Relaxed structures from a DFT study of these cases:
- an O vacancy near the interface of amorphous HfO2 on amorphous InGaZn4O7
- an O vacancy with added H and F near the interface of amorphous HfO2 on amorphous InGaZn4O7

They can include metastable forms and reference structures, such as a clean host or a free molecule. Learned potentials proposed many of the starting structures, and made any amorphous part.

A periodic cell (FGa11HHf40In11O156Zn44, charge +2), relaxed in r2SCAN:
264
Lattice="11 0 0 0 11 0 0 0 26.5684" pbc="T T T"
O 4.41 8.619 0.091
O 2.969 6.47 0.626
O 10.958 7.127 0.559
In 1.486 2.54 0.848
O 6.784 8.984 0.9
O 9.718 9.505 0.888
Zn 0.14 10.811 1.044
Zn 7.334 7.122 1.11
O 6.176 5.559 1.31
Zn 5.89 1.815 1.447
Zn 2.864 8.38 1.372
O 1.881 9.991 1.354
O 1.311 4.499 1.477
O 5.181 10.992 1.519
In 7.988 10.531 1.579
Zn 4.408 5.984 1.939
O 10.853 1.59 2.015
Zn 3.325 0.065 2.12
Zn 10.159 7.925 2.185
O 7.782 1.458 2.304
O 2.619 1.856 2.477
Zn 5.547 9.167 2.478
O 5.37 3.268 2.591
O 8.885 4.131 2.671
Zn 6.913 4.372 2.691
Ga 9.289 2.368 2.761
O 8.411 7.258 2.788
O 4.249 7.816 2.8
Zn 1.455 5.178 3.237
O 3.436 5.447 3.618
O 7.045 9.962 3.58
Zn 0.972 1.834 3.709
In 3.709 3.221 3.747
O 0.089 6.491 3.664
O 10.262 9.156 3.917
O 3.974 10.551 3.979
In 9.026 5.7 4.12
Zn 5.763 0.226 4.372
O 1.698 3.518 4.449
Zn 8.186 8.657 4.423
O 9.936 1.862 4.501
Ga 3.681 7.115 4.491
O 7.069 4.872 4.626
O 2.192 8.323 4.575
Zn 10.116 10.928 4.686
Ga 0.401 7.931 4.776
O 4.997 2.045 5.032
O 1.26 0.286 5.079
Ga 2.725 10.02 5.151
Zn 6.331 3.353 5.452
O 8.245 7.188 5.679
O 5.034 7.383 5.693
Zn 0.987 4.638 5.938
O 9.999 4.925 5.868
Zn 9.518 3.034 6.085
Zn 6.5 6.132 6.085
O 8.89 10.409 6.104
O 2.26 6.009 6.397
O 5.982 10.84 6.386
Ga 1.163 1.316 6.636
O 0.056 7.913 6.577
O 7.727 2.408 6.738
Zn 5.339 8.98 6.735
Zn 4.639 1.295 6.766
Ga 7.663 0.495 6.917
O 0.397 2.934 6.941
O 5.332 4.488 6.886
O 3.295 9.508 6.865
In 9.443 6.532 7.315
Zn 10.157 9.532 7.328
O 2.827 1.13 7.422
Zn 3.671 5.238 7.459
Zn 1.913 7.556 7.598
O 0.168 0.195 7.728
O 7.608 5.5 7.996
O 6.329 8.323 8.349
In 6.579 3.617 8.398
Ga 2.632 10.418 8.431
O 5.198 2.004 8.523
O 7.693 0.245 8.736
Zn 0.609 3.84 8.716
O 10.682 5.546 8.729
O 9.405 8.367 8.753
O 2.57 4.074 8.937
O 3.506 6.84 8.861
O 1.507 8.999 8.887
Zn 3.298 2.296 9.229
Ga 0.226 0.88 9.441
Zn 4.604 8.325 9.432
Zn 5.746 0.485 9.547
In 6.69 6.423 9.614
O 4.186 10.223 9.567
In 7.708 9.308 9.741
O 10.609 2.537 9.804
O 2.024 0.722 9.851
O 5.329 4.836 10.079
In 10.935 8.906 10.291
Zn 8.297 1.325 10.413
O 7.346 3.055 10.403
In 3.274 5.464 10.437
O 10.088 10.851 10.412
Ga 10.25 5.873 10.455
O 8.402 6.085 10.875
O 5.99 7.949 10.868
O 4.036 2.002 11.13
O 0.459 7.085 11.128
O 6.885 10.991 11.061
Zn 5.544 3.288 11.343
O 8.848 8.865 11.506
In 3.304 10.884 11.476
Zn 8.383 4.217 11.599
O 10.38 4.492 11.699
Zn 10.74 2.571 11.757
O 1.564 9.724 11.925
O 2.236 4.577 12.074
O 3.671 6.792 12.149
Zn 2.016 7.874 12.205
Zn 2.626 2.687 12.299
Zn 9.401 10.589 12.265
O 9.044 1.552 12.379
Zn 8.314 7.327 12.525
Ga 5.12 7.847 12.588
O 4.688 9.668 12.586
Zn 6.525 10.351 12.754
O 1.002 1.754 12.941
Zn 0.467 5.423 13.069
O 5.139 3.913 13.209
O 6.562 6.996 13.418
O 8.14 4.078 13.527
O 3.664 0.781 13.554
Zn 3.414 5.106 13.593
Zn 0.991 10.672 13.671
O 1.376 7.032 13.815
F 6.624 1.696 13.941
Zn 6.472 5.079 13.94
O 9.54 6.606 13.871
O 10.17 9.88 13.892
Ga 8.503 2.345 13.995
H 2.845 0.86 14.068
O 7.159 9.586 14.318
O 2.895 3.064 14.365
Zn 10.732 8.033 14.398
O 10.842 4.192 14.582
O 4.556 8.103 14.719
Zn 4.216 10.099 14.699
Hf 4.765 2.377 14.762
O 2.254 9.592 14.823
Hf 1.017 2.606 14.995
O 9.553 1.563 15.262
Hf 9.245 5.221 15.356
O 3.109 5.664 15.433
Hf 8.79 10.26 15.435
O 1.161 0.719 15.466
Hf 2.582 7.63 15.456
O 7.241 5.842 15.612
Hf 6.525 7.803 15.556
O 4.799 0.709 15.969
O 5.051 3.76 16.099
O 8.498 8.317 16.117
O 8.159 3.665 16.175
O 0.674 7.874 16.191
O 7.559 0.522 16.441
O 10.32 9.953 16.647
O 1.763 3.273 16.76
Hf 1.381 10.227 16.875
O 5.421 6.621 17.032
O 5.894 9.15 16.975
O 9.788 5.986 17.099
Hf 3.312 4.628 17.195
O 2.955 8.801 17.163
Hf 8.72 2.051 17.333
Hf 6.612 4.754 17.43
Hf 10.166 7.968 17.545
Hf 5.876 0.122 17.642
O 1.963 0.699 18.042
O 10.227 3.491 18.099
Hf 4.507 7.97 18.2
O 10.219 0.998 18.284
O 2.943 6.285 18.271
O 7.277 2.989 18.396
Hf 0.907 2.292 18.522
O 4.879 4.339 18.508
O 7.698 5.867 18.743
O 0.441 9.318 18.673
O 7.588 0.456 18.897
O 8.771 8.712 18.904
O 4.779 9.932 18.951
O 2.326 3.847 19.138
O 5.11 1.535 19.172
Hf 9.58 5.124 19.203
O 0.187 6.732 19.201
Hf 9.382 10.628 19.603
O 5.644 7.456 19.833
Hf 4.202 3.27 20.098
Hf 1.806 5.693 20.089
Hf 7.68 7.722 20.299
Hf 7.239 2.065 20.374
O 0.672 2.025 20.516
O 8.668 3.696 20.454
Hf 1.145 8.879 20.456
Hf 4.398 0.028 20.55
O 2.75 7.579 20.605
O 2.434 10.393 20.598
O 10.975 4.679 20.745
O 9.017 1.179 20.839
O 8.991 6.436 20.944
O 5.896 3.476 21.11
O 10.895 10.405 21.064
O 3.381 1.721 21.197
O 3.515 4.968 21.192
O 8.364 9.561 21.264
O 6.209 0.543 21.392
Hf 10.068 2.783 21.585
Hf 4.705 7.422 21.682
Hf 1.62 0.795 21.899
O 4.735 9.488 21.873
O 10.978 8.004 22.05
O 6.731 8.018 22.156
O 1.399 5.946 22.315
Hf 10.195 5.934 22.506
O 5.739 5.919 22.616
O 7.803 2.546 22.662
Hf 6.619 10.066 22.711
O 1.682 3.18 22.902
Hf 9.929 9.899 22.879
O 10.843 1.172 22.962
Hf 6.53 4.109 22.997
O 1.608 9.738 23.014
Hf 2.891 4.626 23.134
O 10.29 3.978 23.223
O 8.265 5.511 23.446
O 3.58 7.36 23.362
Hf 1.545 7.712 23.478
O 8.306 10.911 23.55
O 4.604 3.506 23.628
O 2.4 0.983 23.817
O 8.869 8.282 23.773
Hf 7.124 7.113 24.101
O 5.733 0.618 24.214
Hf 0.512 2.476 24.524
O 10.951 6.736 24.48
O 6.087 8.924 24.487
Hf 7.749 1.525 24.649
O 2.439 5.704 24.814
O 10.781 9.714 24.775
Hf 4.077 1.902 24.867
Zn 9.131 4.166 24.925
O 7.185 3.596 24.978
O 9.536 2.114 25.118
Hf 1.859 10.437 25.055
O 5.617 6.119 25.231
O 2.134 8.409 25.302
Hf 3.925 7.156 25.447
O 2.394 2.958 25.559
Hf 9.857 8.122 25.662
O 3.685 0.054 25.79
O 10.977 4.126 25.754
O 8.191 7.032 25.913
O 0.823 0.918 26.055
Hf 5.576 10.198 26.055
O 7.298 0.396 26.302
Zn 5.92 4.415 26.273
O 5.116 2.622 26.391
Hf 1.099 5.66 26.403

A periodic cell (FGa11HHf40In11O156Zn44, charge +2), relaxed in r2SCAN:
264
Lattice="11 0 0 0 11 0 0 0 26.5684" pbc="T T T"
O 4.41 8.618 0.133
O 10.954 7.119 0.568
O 2.967 6.472 0.652
In 1.43 2.534 0.858
O 6.756 8.953 0.948
O 9.702 9.491 0.892
Zn 0.124 10.797 1.044
Zn 7.337 7.102 1.133
O 6.17 5.546 1.324
O 1.888 9.993 1.3
Zn 5.911 1.793 1.446
Zn 2.864 8.371 1.435
O 1.282 4.495 1.481
O 5.183 10.98 1.516
In 7.979 10.496 1.625
O 10.827 1.57 2.028
Zn 4.41 6.005 1.984
Zn 3.317 0.069 2.104
Zn 10.144 7.912 2.195
O 7.771 1.44 2.319
O 2.602 1.852 2.47
Zn 5.514 9.134 2.536
O 5.359 3.254 2.555
O 8.865 4.122 2.693
Zn 6.897 4.361 2.72
Ga 9.271 2.359 2.793
O 8.397 7.254 2.795
O 4.209 7.797 2.873
Zn 1.441 5.176 3.233
O 3.433 5.411 3.615
O 7.022 9.952 3.596
Zn 0.962 1.835 3.717
In 3.701 3.211 3.742
O 0.081 6.503 3.655
O 10.242 9.17 3.909
O 3.961 10.569 3.966
In 9.014 5.714 4.137
Zn 5.751 0.238 4.379
O 1.687 3.521 4.442
O 9.934 1.869 4.525
Zn 8.198 8.729 4.53
O 7.05 4.876 4.63
Ga 3.587 7.035 4.617
O 2.166 8.352 4.552
Zn 10.136 10.934 4.727
Ga 0.384 7.949 4.769
O 5.003 2.065 5.02
O 1.25 0.296 5.086
Ga 2.721 10.029 5.15
Zn 6.352 3.352 5.504
O 8.232 7.187 5.688
O 5.027 7.377 5.711
Zn 1.016 4.688 5.922
O 10.017 4.959 5.87
Zn 9.537 3.065 6.116
Zn 6.493 6.132 6.116
O 8.863 10.344 6.08
O 2.357 6.094 6.253
O 5.974 10.85 6.377
Ga 1.151 1.358 6.635
O 0.061 7.92 6.57
O 7.743 2.409 6.723
Zn 5.338 8.981 6.741
Zn 4.644 1.317 6.765
Ga 7.676 0.49 6.904
O 0.434 3.003 6.933
O 5.329 4.496 6.893
O 3.275 9.497 6.866
In 9.437 6.564 7.338
O 2.821 1.134 7.388
Zn 10.203 9.555 7.372
Zn 3.677 5.29 7.47
Zn 1.944 7.641 7.562
O 0.034 0.323 7.686
O 7.597 5.514 7.991
O 6.328 8.336 8.347
Ga 2.625 10.455 8.438
O 5.185 2.013 8.524
In 6.552 3.641 8.451
O 7.692 0.262 8.711
Zn 0.606 3.894 8.729
O 10.674 5.588 8.737
O 3.462 6.889 8.842
O 9.41 8.391 8.764
O 1.403 9.099 8.81
O 2.574 4.143 8.869
Zn 3.263 2.347 9.206
Ga 0.178 0.944 9.424
Zn 4.607 8.348 9.435
Zn 5.755 0.469 9.509
In 6.696 6.449 9.623
O 4.16 10.245 9.571
O 1.981 0.759 9.802
O 10.615 2.613 9.814
In 7.733 9.324 9.764
O 5.331 4.858 10.058
O 7.339 3.085 10.44
In 3.275 5.479 10.434
In 10.943 8.979 10.353
O 10.049 10.937 10.426
Zn 8.233 1.322 10.471
Ga 10.256 5.938 10.469
O 8.401 6.143 10.882
O 6.002 7.993 10.859
O 6.884 10.914 11.009
O 3.921 2.119 11.079
O 0.511 7.122 11.096
Zn 5.519 3.26 11.387
O 8.93 8.903 11.523
In 3.289 10.977 11.476
Zn 8.371 4.283 11.635
O 10.386 4.567 11.716
Zn 10.613 2.629 11.766
O 1.546 9.77 11.902
O 2.256 4.581 12.067
O 3.683 6.843 12.092
Zn 2.056 7.937 12.177
Zn 9.44 10.65 12.313
O 8.949 1.59 12.448
Zn 2.561 2.642 12.395
Zn 8.304 7.401 12.551
Ga 5.128 7.89 12.563
O 4.655 9.704 12.587
Zn 6.454 10.522 12.8
F 5.784 1.435 13.017
O 0.842 1.875 13.004
Zn 0.569 5.445 13.051
O 5.137 3.982 13.208
O 6.534 7.023 13.414
O 3.297 0.778 13.496
O 8.242 4.215 13.571
Zn 3.444 5.078 13.593
Zn 1.186 10.89 13.713
O 1.432 7.092 13.792
O 9.545 6.769 13.906
O 10.253 10.004 13.93
Zn 6.492 5.077 13.964
Ga 8.393 2.418 14.076
Zn 10.836 8.148 14.322
O 7.179 9.584 14.274
O 2.846 3.118 14.373
Zn 4.057 10.197 14.538
Hf 4.673 2.267 14.608
H 7.023 2.046 14.721
O 10.971 4.423 14.667
O 4.517 8.19 14.729
O 2.188 9.602 14.894
Hf 0.894 2.633 15.024
O 9.751 1.934 15.296
Hf 9.303 5.351 15.353
O 3.14 5.679 15.419
Hf 8.794 10.171 15.42
Hf 2.586 7.624 15.479
Hf 6.492 7.818 15.526
O 1.129 0.772 15.612
O 7.237 5.892 15.608
O 4.878 0.639 15.845
O 5.038 3.679 16.037
O 8.486 8.304 16.142
O 0.674 7.839 16.194
O 8.25 3.852 16.301
O 7.72 0.501 16.477
O 10.331 9.939 16.647
O 1.768 3.271 16.791
Hf 1.385 10.248 16.909
O 5.394 6.612 17.006
O 5.935 9.137 16.992
Hf 3.35 4.558 17.111
Hf 8.839 2.132 17.239
O 9.816 6.019 17.197
O 2.936 8.773 17.209
Hf 6.611 4.727 17.378
Hf 10.183 7.993 17.545
Hf 5.928 0.095 17.596
O 2.016 0.684 18.119
O 10.28 3.501 18.146
Hf 4.507 7.955 18.197
O 10.221 1.006 18.302
O 7.27 2.856 18.313
O 2.958 6.21 18.259
Hf 0.949 2.279 18.546
O 4.887 4.274 18.483
O 0.385 9.392 18.69
O 7.661 5.8 18.767
O 8.785 8.659 18.935
O 4.772 9.935 18.909
O 7.526 0.268 18.961
O 5.129 1.51 19.181
O 2.34 3.792 19.196
Hf 9.553 5.099 19.212
O 0.297 6.863 19.324
Hf 9.391 10.596 19.572
O 5.658 7.445 19.833
Hf 1.874 5.683 20.043
Hf 4.211 3.233 20.078
Hf 7.213 1.983 20.263
Hf 7.678 7.689 20.304
O 8.636 3.635 20.407
Hf 1.106 8.775 20.415
Hf 4.383 10.982 20.525
O 0.651 1.996 20.552
O 2.801 7.567 20.572
O 2.427 10.307 20.598
O 10.956 4.678 20.748
O 8.983 1.126 20.828
O 8.986 6.394 20.963
O 5.92 3.398 21.108
O 10.899 10.349 21.078
O 3.355 1.67 21.177
O 3.593 5.005 21.172
O 8.366 9.522 21.298
O 6.188 0.52 21.408
Hf 10.014 2.73 21.578
Hf 4.707 7.385 21.665
Hf 1.608 0.715 21.866
O 4.739 9.447 21.866
O 10.972 7.984 22.085
O 6.73 7.981 22.168
O 1.431 5.955 22.306
Hf 10.261 5.895 22.465
O 5.783 5.877 22.631
O 7.902 2.536 22.719
Hf 6.621 10.039 22.693
Hf 9.919 9.859 22.872
O 10.853 1.157 22.97
O 1.776 3.26 22.982
Hf 6.552 4.053 22.955
O 1.637 9.725 23.049
Hf 2.985 4.707 23.13
O 10.343 3.936 23.209
O 3.588 7.276 23.359
O 8.305 5.456 23.49
Hf 1.552 7.708 23.493
O 4.647 3.49 23.632
O 8.307 10.879 23.572
O 2.376 0.992 23.816
O 8.859 8.251 23.792
Hf 7.125 7.082 24.103
O 5.754 0.612 24.229
Hf 0.577 2.473 24.495
O 10.977 6.715 24.5
O 6.074 8.893 24.499
Hf 7.754 1.475 24.67
Hf 4.066 1.892 24.842
O 10.79 9.675 24.778
Zn 9.148 4.114 24.866
O 2.472 5.678 24.855
O 7.187 3.562 24.992
O 9.544 2.141 25.128
Hf 1.856 10.426 25.071
O 5.618 6.105 25.253
O 2.169 8.4 25.305
Hf 3.927 7.153 25.478
O 2.438 2.903 25.624
O 0.014 4.099 25.742
Hf 9.855 8.098 25.666
O 3.7 0.045 25.769
O 8.171 7.026 25.935
O 0.798 0.908 26.048
Hf 5.578 10.179 26.056
O 7.317 0.348 26.324
Zn 5.935 4.419 26.275
O 5.188 2.608 26.372
Hf 1.101 5.657 26.407

A periodic cell (FGa11HHf40In11O156Zn44, charge +2), relaxed in r2SCAN:
264
Lattice="11 0 0 0 11 0 0 0 26.5684" pbc="T T T"
O 4.382 8.61 0.13
O 10.921 7.136 0.576
O 2.932 6.483 0.657
In 1.527 2.519 0.832
O 6.758 8.976 0.927
O 9.706 9.518 0.884
Zn 0.163 10.796 1.047
Zn 7.323 7.117 1.13
O 6.163 5.556 1.323
Zn 5.895 1.799 1.449
O 1.32 4.471 1.475
Zn 2.847 8.372 1.455
O 1.844 9.963 1.527
O 5.175 10.98 1.544
In 7.974 10.519 1.599
O 10.88 1.587 1.998
Zn 4.407 6.008 1.965
Zn 3.327 0.046 2.157
Zn 10.149 7.948 2.2
O 7.8 1.448 2.313
O 2.646 1.853 2.463
Zn 5.533 9.138 2.531
O 5.415 3.243 2.611
O 8.915 4.124 2.646
Ga 9.313 2.359 2.748
Zn 6.942 4.364 2.68
O 8.411 7.249 2.793
O 4.232 7.793 2.865
Zn 1.462 5.151 3.234
O 3.443 5.405 3.606
O 7.05 9.947 3.596
Zn 0.989 1.812 3.696
In 3.736 3.206 3.741
O 0.105 6.479 3.657
O 10.248 9.146 3.925
O 3.997 10.548 4.007
In 9.058 5.687 4.11
Zn 5.789 0.23 4.38
O 1.718 3.491 4.441
O 9.95 1.851 4.494
Zn 8.196 8.654 4.455
O 7.118 4.844 4.616
Ga 3.621 7.035 4.578
O 2.179 8.317 4.558
Zn 10.118 10.918 4.71
Ga 0.396 7.924 4.772
O 5.022 2.033 5.031
O 1.26 0.267 5.069
Ga 2.725 9.998 5.14
Zn 6.371 3.327 5.436
O 8.278 7.167 5.682
O 5.048 7.345 5.697
Zn 1.038 4.639 5.915
O 10.047 4.918 5.858
Zn 9.544 3.028 6.081
Zn 6.535 6.112 6.056
O 8.895 10.362 6.119
O 2.358 6.045 6.264
O 5.998 10.822 6.396
Ga 1.165 1.304 6.622
O 0.081 7.897 6.582
O 7.759 2.373 6.742
Zn 5.377 8.957 6.697
Zn 4.653 1.279 6.755
Ga 7.684 0.458 6.948
O 0.432 2.938 6.921
O 5.375 4.476 6.858
O 3.28 9.444 6.852
In 9.488 6.513 7.314
O 2.835 1.09 7.385
Zn 3.719 5.25 7.415
Zn 10.169 9.506 7.371
Zn 1.972 7.599 7.539
O 0.121 0.22 7.708
O 7.681 5.438 7.956
O 6.377 8.305 8.3
In 6.602 3.584 8.377
Ga 2.639 10.404 8.404
O 5.202 1.992 8.506
Zn 0.636 3.827 8.697
O 10.752 5.553 8.724
O 7.698 0.216 8.773
O 2.606 4.071 8.847
O 3.505 6.84 8.802
O 9.42 8.354 8.811
O 1.485 9.016 8.86
Zn 3.298 2.288 9.198
Zn 4.641 8.312 9.348
Ga 0.203 0.876 9.427
Zn 5.749 0.468 9.527
In 6.757 6.394 9.529
O 4.191 10.204 9.523
O 2.015 0.716 9.806
O 10.662 2.55 9.81
In 7.712 9.296 9.815
O 5.353 4.836 10.004
In 10.979 8.913 10.332
O 7.357 3.057 10.397
In 3.279 5.439 10.369
O 10.089 10.841 10.427
Zn 8.238 1.304 10.493
Ga 10.325 5.868 10.455
O 8.455 6.069 10.838
O 6.069 7.917 10.77
O 6.808 0.006 11.108
O 4.029 1.984 11.094
O 0.502 7.094 11.156
Zn 5.55 3.308 11.313
In 3.273 10.892 11.415
Zn 8.438 4.191 11.579
O 8.813 8.893 11.613
O 10.434 4.499 11.71
Zn 10.805 2.577 11.76
O 1.571 9.727 11.938
O 2.264 4.521 12.008
O 3.728 6.73 12.073
Zn 2.695 2.648 12.345
Zn 2.104 7.892 12.268
Zn 9.444 10.643 12.295
O 9.087 1.61 12.399
Ga 5.204 7.783 12.419
O 4.495 9.466 12.443
Zn 8.41 7.219 12.493
Zn 5.987 10.872 12.809
O 1.053 1.695 12.935
O 5.171 3.95 13.142
Zn 0.542 5.422 13.092
H 7.65 9.305 13.31
Zn 3.501 5.14 13.447
O 6.595 7.086 13.422
O 8.199 4.15 13.509
O 4.362 0.691 13.561
Zn 1.06 10.731 13.72
O 1.446 7.02 13.842
O 9.621 6.639 13.883
O 10.22 9.916 13.911
Ga 8.598 2.433 14.045
Zn 6.479 5.069 13.957
O 7.245 9.839 14.019
F 6.771 1.818 14.064
O 2.951 2.922 14.348
Zn 10.851 8.077 14.38
Zn 3.942 9.96 14.422
O 10.872 4.162 14.581
Hf 4.814 2.337 14.787
O 4.511 8.101 14.864
O 2.124 9.514 14.893
Hf 1.071 2.567 14.993
O 3.102 5.574 15.246
O 9.632 1.58 15.29
Hf 9.284 5.241 15.332
Hf 8.9 10.335 15.468
O 1.152 0.725 15.563
O 7.284 5.863 15.56
Hf 6.501 7.803 15.563
Hf 2.581 7.521 15.659
O 5.127 3.961 16.02
O 8.448 8.413 16.019
O 8.193 3.66 16.125
O 0.636 7.78 16.235
O 4.8 1.113 16.313
O 7.597 0.541 16.43
O 10.338 9.94 16.707
O 1.766 3.301 16.758
O 5.896 9.288 16.899
Hf 3.339 4.653 17.034
Hf 1.405 10.299 16.983
O 9.678 6.007 17.12
O 5.657 6.746 17.088
O 2.985 9.03 17.216
Hf 8.73 2.093 17.352
Hf 6.609 4.8 17.382
O 3.055 6.556 17.602
Hf 10.161 7.958 17.573
Hf 5.914 0.226 17.669
O 10.192 3.532 18.139
Hf 4.581 8.134 18.102
O 1.967 0.782 18.153
O 10.237 1.025 18.3
O 7.281 3.075 18.382
Hf 0.896 2.378 18.545
O 4.832 4.452 18.466
O 0.444 9.283 18.737
O 7.659 5.93 18.817
O 7.626 0.564 18.89
O 8.733 8.745 18.896
O 4.851 10.025 18.991
O 2.264 4.028 19.147
Hf 9.505 5.149 19.236
O 0.151 6.644 19.188
O 5.182 1.635 19.269
Hf 9.37 10.66 19.62
O 5.556 7.512 19.82
Hf 4.187 3.376 20.076
Hf 1.621 5.643 20.309
Hf 7.623 7.719 20.264
Hf 7.193 2.111 20.379
O 0.598 2.115 20.538
O 8.608 3.713 20.49
Hf 1.171 8.934 20.531
Hf 4.395 0.11 20.574
O 2.664 7.502 20.604
O 2.439 10.45 20.639
O 8.973 1.192 20.876
O 10.854 4.711 20.861
O 8.936 6.474 20.989
O 3.322 1.82 21.121
O 5.865 3.544 21.126
O 10.868 10.445 21.08
O 3.439 4.949 21.287
O 8.331 9.578 21.269
O 6.194 0.583 21.443
Hf 9.977 2.798 21.65
Hf 4.658 7.436 21.684
Hf 1.589 0.893 21.883
O 4.71 9.511 21.866
O 10.967 7.97 22.045
O 6.691 8.019 22.145
O 1.335 5.883 22.417
O 5.694 5.938 22.637
Hf 10.074 5.976 22.6
O 7.776 2.568 22.696
Hf 6.599 10.057 22.699
O 1.604 3.114 22.902
Hf 9.903 9.89 22.876
O 10.821 1.163 23.013
Hf 6.484 4.124 23.025
O 1.547 9.692 22.977
Hf 2.832 4.548 23.218
O 10.218 3.986 23.301
O 3.54 7.385 23.377
O 8.19 5.502 23.484
Hf 1.507 7.684 23.51
O 8.28 10.89 23.582
O 2.518 0.91 23.727
O 4.574 3.489 23.652
O 8.865 8.223 23.742
Hf 7.061 7.127 24.109
O 5.703 0.628 24.247
O 10.913 6.734 24.529
O 6.066 8.938 24.498
Hf 0.418 2.499 24.566
Hf 7.707 1.508 24.671
O 2.4 5.713 24.849
O 10.751 9.703 24.768
Hf 4.074 1.861 24.878
O 7.137 3.583 25.017
Zn 9.061 4.16 25.007
Hf 1.84 10.441 24.971
O 9.482 2.1 25.187
O 5.57 6.118 25.245
O 2.111 8.438 25.311
O 2.345 2.964 25.488
Hf 3.881 7.164 25.475
Hf 9.819 8.131 25.682
O 3.636 0.038 25.828
O 10.916 4.138 25.804
O 8.147 7.051 25.914
O 0.831 0.904 26.027
Hf 5.539 10.185 26.097
O 7.257 0.395 26.329
Zn 5.867 4.409 26.303
O 5.048 2.623 26.428
Hf 1.062 5.665 26.441
